Relaxed structures: Ge/In0.5Al0.5P on Ge(110)

Each layer is strained to the substrate's lattice, and an alloy is one quasirandom cell.

A superlattice of the two layers (Al16Ge64In16P32), relaxed in r2SCAN:
128
Lattice="7.9903 0 0 0 11.3 0 0 0 32.0377" pbc="T T T"
Ge 5.994 4.282 0.896
Ge 2.005 9.948 0.924
Ge 5.984 9.916 0.925
Ge 7.972 0.046 0.967
Ge 4.011 0.052 0.98
Ge 1.994 4.376 1.009
Ge 4.019 5.748 0.972
Ge 7.963 5.754 1.008
Ge 3.999 1.565 2.928
Ge 7.986 1.553 2.922
Ge 4.001 7.211 2.948
Ge 1.994 2.976 2.998
Ge 5.996 2.984 2.964
Ge 7.983 7.209 2.977
Ge 1.996 8.623 2.971
Ge 5.993 8.624 2.99
Ge 0.003 0.144 4.934
Ge 3.992 0.147 4.939
Ge 3.993 5.783 4.941
Ge 1.997 4.367 5.001
Ge 5.993 4.373 4.975
Ge 0.002 5.784 4.964
Ge 1.998 10.026 4.97
Ge 5.992 10.037 4.979
Ge 0 1.551 6.942
Ge 3.996 7.204 6.938
Ge 3.995 1.548 6.954
Ge 1.999 2.961 6.995
Ge 5.992 2.962 6.973
Ge 0 7.208 6.952
Ge 1.999 8.62 6.97
Ge 5.991 8.621 6.977
Ge 7.989 0.139 8.941
Ge 3.997 5.793 8.937
Ge 7.989 5.793 8.944
Ge 3.997 0.141 8.962
Ge 1.998 4.382 8.984
Ge 5.993 4.378 8.97
Ge 1.998 10.028 8.973
Ge 5.993 10.024 8.988
Ge 0 1.555 10.933
Ge 0.001 7.193 10.942
Ge 3.996 7.203 10.931
Ge 3.997 1.561 10.959
Ge 1.996 2.97 10.984
Ge 5.996 2.971 10.977
Ge 1.996 8.612 10.971
Ge 5.996 8.611 10.997
Ge 0.002 0.15 12.925
Ge 0.003 5.794 12.941
Ge 3.994 5.793 12.919
Ge 3.996 0.162 12.964
Ge 2.005 4.374 12.995
Ge 5.988 4.383 12.986
Ge 2.005 10.05 12.957
Ge 5.989 10.052 12.991
Ge 7.986 1.515 14.935
Ge 2.026 2.872 14.947
Ge 5.968 2.875 14.932
Ge 0.002 7.204 14.922
Ge 3.996 7.167 14.918
Ge 2.017 8.582 14.916
Ge 5.976 8.579 14.961
Ge 4.005 1.422 15.057
In 7.974 5.604 16.944
P 2.086 9.805 16.922
P 5.991 4.047 16.959
P 2 4.08 16.952
In 4.013 5.614 16.989
P 5.897 9.719 17.043
Al 4.015 11.165 17.016
In 7.962 11.222 16.983
In 2.035 2.624 19.021
P 7.889 7.04 19.02
Al 5.966 8.381 19.049
P 3.994 1.035 19.075
In 5.957 2.623 19.065
In 2.033 8.393 19.054
P 0.003 1.159 19.188
P 4.107 6.935 19.159
P 2.103 4.221 20.986
P 5.993 9.742 21.03
P 5.875 4.103 21.14
Al 4.025 5.573 21.079
In 7.95 5.572 21.065
P 1.996 9.854 21.146
Al 4.026 11.1 21.092
Al 7.958 11.111 21.097
P 7.883 1.272 22.945
P 3.995 7.037 22.943
P 4.107 1.164 23.043
In 2.033 2.641 22.963
Al 5.96 2.639 22.997
P 0 7.149 23.043
Al 2.027 8.393 23.002
Al 5.963 8.385 22.998
P 5.99 3.987 24.924
P 2.102 9.753 24.922
P 1.995 4.096 25.016
In 4.027 5.571 25.027
In 7.953 5.569 25.017
P 5.879 9.641 25.022
Al 4.025 11.105 25.006
In 7.954 11.116 25.029
P 3.995 1.035 27.04
Al 5.962 8.391 27.049
In 2.037 2.632 27.057
In 5.955 2.632 27.059
P 7.884 7.051 27.059
In 2.036 8.399 27.064
P 0.001 1.155 27.187
P 4.112 6.937 27.176
P 2.102 4.226 29.006
P 5.993 9.742 29.017
P 5.884 4.104 29.125
Al 4.026 5.565 29.102
In 7.956 5.567 29.099
Al 4.023 11.104 29.073
Al 7.961 11.109 29.115
P 1.997 9.844 29.157
P 4.087 1.254 30.977
P 7.896 1.283 30.984
In 2.012 2.738 31.046
Al 5.975 2.697 31.015
P 3.998 7.029 31.002
Al 2.019 8.41 31.036
Al 5.974 8.411 30.994
P 7.989 7.117 31.116
